Relaxed structures from a DFT study of the aqueous equilibrium [Zn(NH2OH)(H2O)5]²⁺ + NH2OH ⇌ [Zn(NH2OH)2(H2O)4]²⁺ + H2O; ligand, in any protonation state: hydroxylamine

They can include metastable forms and fragments. Learned potentials proposed many of the starting structures.

A dissolved species (14 H, 2 N, 6 O and 1 Zn atoms, charge +2, singlet), relaxed in B3LYP-D4 in a continuum of water:
23
pbc="F F F"
Zn -0.215 -0.203 0.319
N 1.733 -0.209 1.213
O 2.448 0.973 0.877
H 2.31 -1 0.907
H 1.694 -0.255 2.236
N 0.191 1.914 -1.687
O 0.218 1.735 -0.311
H -0.752 2.185 -2.008
H 0.845 2.658 -1.973
O -0.584 -2.177 1.062
O -2.081 -0.2 -0.743
O -1.261 0.567 2.024
O 0.576 -0.917 -1.608
H 1.779 1.481 0.343
H 0.454 1.038 -2.177
H -1.496 -2.483 0.928
H -0.023 -2.867 0.67
H -2.293 -1.012 -1.231
H -2.851 -0.033 -0.175
H -1.034 0.142 2.868
H -1.126 1.517 2.17
H 0.011 -1.527 -2.109
H 1.456 -1.327 -1.594

A dissolved species (12 H, 2 N, 5 O and 1 Zn atoms, charge +2, singlet), relaxed in B3LYP-D4 in a continuum of water:
20
pbc="F F F"
Zn -0.152 0.03 -0.141
N 1.852 2.104 -0.402
O 1.608 0.762 -0.665
H 2.636 2.213 0.261
H 1.016 2.562 0.009
N -0.489 -2.056 1.841
O -0.786 -0.725 1.573
H 0.172 -2.136 2.63
H -0.063 -2.517 1.015
O 0.521 -1.94 -0.79
O -0.804 1.992 0.544
O -1.567 0.125 -1.658
H 2.102 2.607 -1.268
H -1.344 -2.575 2.096
H 1.464 -2.008 -1.012
H 0.042 -2.32 -1.545
H -1.553 2.377 0.058
H -1.036 2.055 1.485
H -2.373 -0.396 -1.5
H -1.245 -0.154 -2.532

A dissolved species (14 H, 2 N, 6 O and 1 Zn atoms, charge +2, singlet), relaxed in B3LYP-D4 in a continuum of water:
23
pbc="F F F"
Zn -0.168 -0.203 0.336
N 1.789 -0.281 1.205
O 2.512 0.911 0.927
H 2.357 -1.06 0.857
H 1.754 -0.378 2.225
N 0.29 1.964 -1.609
O 0.295 1.745 -0.239
H -0.64 2.272 -1.933
H 0.969 2.696 -1.866
O -0.593 -2.183 1.029
O -2.055 -0.141 -0.693
O -1.083 0.573 2.114
O 0.576 -0.876 -1.623
H 1.849 1.448 0.416
H 0.534 1.095 -2.122
H -1.449 -2.532 0.729
H 0.06 -2.857 0.779
H -2.322 -0.958 -1.145
H -2.805 0.093 -0.122
H -1.514 1.436 2
H -1.756 0 2.515
H -0.028 -1.428 -2.147
H 1.43 -1.338 -1.634

A dissolved species (12 H, 2 N, 5 O and 1 Zn atoms, charge +2, singlet), relaxed in B3LYP-D4 in a continuum of water:
20
pbc="F F F"
Zn 0.215 0.513 -0.314
N -1.654 -1.676 0.47
O -1.218 -0.415 0.848
H -1.42 -2.383 1.185
H -2.677 -1.687 0.343
N 0.99 -0.007 2.373
O 1.46 0.641 1.233
H 0.931 0.646 3.168
H 0.035 -0.392 2.176
O 0.142 -1.109 -1.663
O -1.112 1.967 -0.943
O 1.684 1.516 -1.481
H -1.214 -1.966 -0.424
H 1.616 -0.78 2.644
H 0.981 -1.583 -1.794
H -0.177 -0.889 -2.555
H -0.758 2.867 -1.04
H -1.913 2.051 -0.399
H 2.58 1.153 -1.388
H 1.511 1.533 -2.437

A dissolved species (12 H, 2 N, 5 O and 1 Zn atoms, charge +2, singlet), relaxed in B3LYP-D4 in a continuum of water:
20
pbc="F F F"
Zn -0.425 -0.095 -0.176
N 0.747 -1.787 0.148
O 2.125 -1.471 0.196
H 0.594 -2.476 -0.6
H 0.485 -2.238 1.034
N -0.071 2.142 1.62
O -0.972 1.15 1.253
H 0.276 1.988 2.58
H 0.747 2.159 0.98
O -0.989 0.156 -2.143
O -2.262 -1.156 0.088
O 1.371 1.089 -0.565
H 2.618 -2.303 0.316
H -0.521 3.069 1.594
H -1.94 0.283 -2.299
H -0.54 0.865 -2.635
H -2.444 -1.445 0.997
H -2.377 -1.948 -0.463
H 2.141 0.495 -0.493
H 1.438 1.523 -1.431

A dissolved species (12 H, 2 N, 5 O and 1 Zn atoms, charge +2, singlet), relaxed in B3LYP-D4 in a continuum of water:
20
pbc="F F F"
Zn -0.333 0.279 -0.194
N 1.55 1.066 0.238
O 2.522 0.049 0.385
H 1.851 1.701 -0.512
H 1.518 1.616 1.105
N -1.423 -1.72 1.591
O -1.581 -0.405 1.172
H -1.144 -1.759 2.583
H -0.696 -2.206 1.031
O -1.306 2.177 -0.074
O -0.874 0.21 -2.183
O 0.543 -1.71 -0.43
H 3.38 0.479 0.554
H -2.308 -2.241 1.494
H -0.926 2.888 -0.616
H -1.372 2.545 0.823
H -1.077 1.059 -2.611
H -0.258 -0.249 -2.779
H 0.428 -2.15 -1.287
H 1.505 -1.628 -0.289

A dissolved species (12 H, 2 N, 5 O and 1 Zn atoms, charge +2, singlet), relaxed in B3LYP-D4 in a continuum of water:
20
pbc="F F F"
Zn 0.099 0.093 0.225
N -1.413 1.337 -0.438
O -0.874 2.616 -0.724
H -1.867 0.976 -1.286
H -2.142 1.442 0.278
N -0.147 -2.749 0.745
O -0.113 -1.504 1.359
H -0.102 -2.655 -0.289
H -1.014 -3.253 0.987
O 0.071 -1.17 -1.572
O 1.999 0.658 -0.354
O 0.304 1.239 2.029
H -1.612 3.184 -1.009
H 0.649 -3.331 1.05
H -0.667 -1.056 -2.193
H 0.877 -1.177 -2.115
H 2.337 1.465 0.069
H 2.139 0.778 -1.308
H 0.486 2.185 1.905
H 0.989 0.924 2.642

A dissolved species (14 H, 2 N, 6 O and 1 Zn atoms, charge +2, singlet), relaxed in B3LYP-D4 in a continuum of water:
23
pbc="F F F"
Zn -0.194 -0.389 0.27
N 0.839 0.675 -2.478
O 1.011 0.927 -1.085
H 0.941 1.574 -2.96
H 1.607 0.068 -2.782
N -1.346 1.316 0.824
O -0.632 2.13 1.737
H -1.568 1.879 -0.005
H -2.236 1.045 1.258
O -1.314 -0.618 -1.514
O -1.396 -1.711 1.419
O 1.002 -2.066 -0.265
O 1.193 0.052 1.825
H -0.692 -0.21 -2.181
H 1.941 1.148 -0.896
H -1.208 2.872 1.996
H -1.449 -1.537 -1.794
H -0.994 -2.581 1.576
H -1.659 -1.387 2.296
H 1.826 -2.159 0.241
H 1.269 -2.097 -1.199
H 0.941 0.925 2.181
H 2.116 0.142 1.537

A dissolved species (14 H, 2 N, 6 O and 1 Zn atoms, charge +2, singlet), relaxed in B3LYP-D4 in a continuum of water:
23
pbc="F F F"
Zn -0.216 -0.202 0.32
N 1.729 -0.201 1.221
O 2.441 0.984 0.889
H 2.31 -0.989 0.917
H 1.686 -0.248 2.244
N 0.191 1.916 -1.684
O 0.212 1.739 -0.308
H -0.749 2.192 -2.008
H 0.85 2.657 -1.968
O -0.575 -2.178 1.063
O -2.083 -0.203 -0.739
O -1.273 0.559 2.022
O 0.58 -0.907 -1.607
H 1.772 1.49 0.353
H 0.452 1.038 -2.171
H -1.493 -2.48 0.958
H -0.03 -2.869 0.652
H -2.239 -0.968 -1.317
H -2.86 -0.159 -0.158
H -1.035 0.144 2.868
H -1.155 1.513 2.162
H 0.022 -1.521 -2.113
H 1.465 -1.307 -1.596

A dissolved species (14 H, 2 N, 6 O and 1 Zn atoms, charge +2, singlet), relaxed in B3LYP-D4 in a continuum of water:
23
pbc="F F F"
Zn -0.211 -0.211 0.313
N 1.737 -0.211 1.208
O 2.447 0.973 0.87
H 2.317 -1 0.906
H 1.696 -0.255 2.231
N 0.186 1.9 -1.696
O 0.212 1.727 -0.319
H -0.756 2.171 -2.018
H 0.841 2.643 -1.984
O -0.586 -2.186 1.043
O -2.073 -0.198 -0.755
O -1.251 0.552 2.028
O 0.588 -0.925 -1.611
H 1.776 1.478 0.336
H 0.45 1.022 -2.181
H -1.504 -2.485 0.93
H -0.04 -2.879 0.637
H -2.4 -1.065 -1.043
H -2.798 0.19 -0.237
H -1.02 0.124 2.869
H -1.116 1.502 2.178
H 0.03 -1.542 -2.112
H 1.473 -1.325 -1.596

A dissolved species with 12 outer waters (38 H, 2 N, 18 O and 1 Zn atoms, charge +2, singlet), relaxed in B3LYP-D4 in a continuum of water:
59
pbc="F F F"
Zn -0.4 -0.445 -0.169
N 1.612 -0.584 0.693
O 2.538 0.184 -0.076
H 1.97 -1.544 0.695
H 1.671 -0.248 1.66
N 0.196 1.629 -2.286
O 0.372 1.353 -0.931
H -0.785 1.959 -2.449
H 0.864 2.38 -2.562
O -0.685 -2.402 0.583
O -2.363 -0.238 -1.082
O -1.274 0.347 1.594
O 0.13 -1.242 -2.151
H 1.913 0.767 -0.598
H 0.352 0.771 -2.839
H -1.557 -2.818 0.387
H 0.014 -3.017 0.247
H -2.479 -0.979 -1.723
H -3.04 -0.39 -0.381
H -0.798 0.024 2.409
H -1.297 1.34 1.668
H -0.529 -1.914 -2.416
H 1.023 -1.654 -2.182
O 2.74 -2.038 -1.856
H 2.995 -1.212 -1.396
H 3.402 -2.182 -2.549
O 1.348 -3.945 -0.36
H 1.9 -4.341 0.331
H 1.945 -3.341 -0.855
O -1.26 3.029 1.901
H -1.992 3.487 1.459
H -0.445 3.328 1.426
O -2.545 2.263 -2.193
H -2.645 1.356 -1.82
H -3.072 2.267 -3.006
O 1.906 3.922 -2.253
H 1.754 3.969 -1.284
H 2.861 3.788 -2.349
O -2.31 -2.596 -2.474
H -2.853 -2.858 -3.232
H -2.713 -3.025 -1.685
O -3.238 -3.255 0.053
H -3.618 -4.038 0.479
H -3.614 -2.474 0.519
O 1.032 3.527 0.452
H 0.759 2.714 -0.057
H 1.804 3.219 0.974
O 3.166 2.194 1.746
H 3.166 1.497 1.052
H 4.066 2.554 1.759
O -3.754 -0.786 1.208
H -4.518 -0.296 1.547
H -2.95 -0.352 1.581
O 0.006 -0.525 3.777
H 0.224 -1.465 3.687
H 0.879 -0.061 3.852
O 2.358 0.833 4.01
H 3.088 0.244 4.252
H 2.679 1.323 3.214
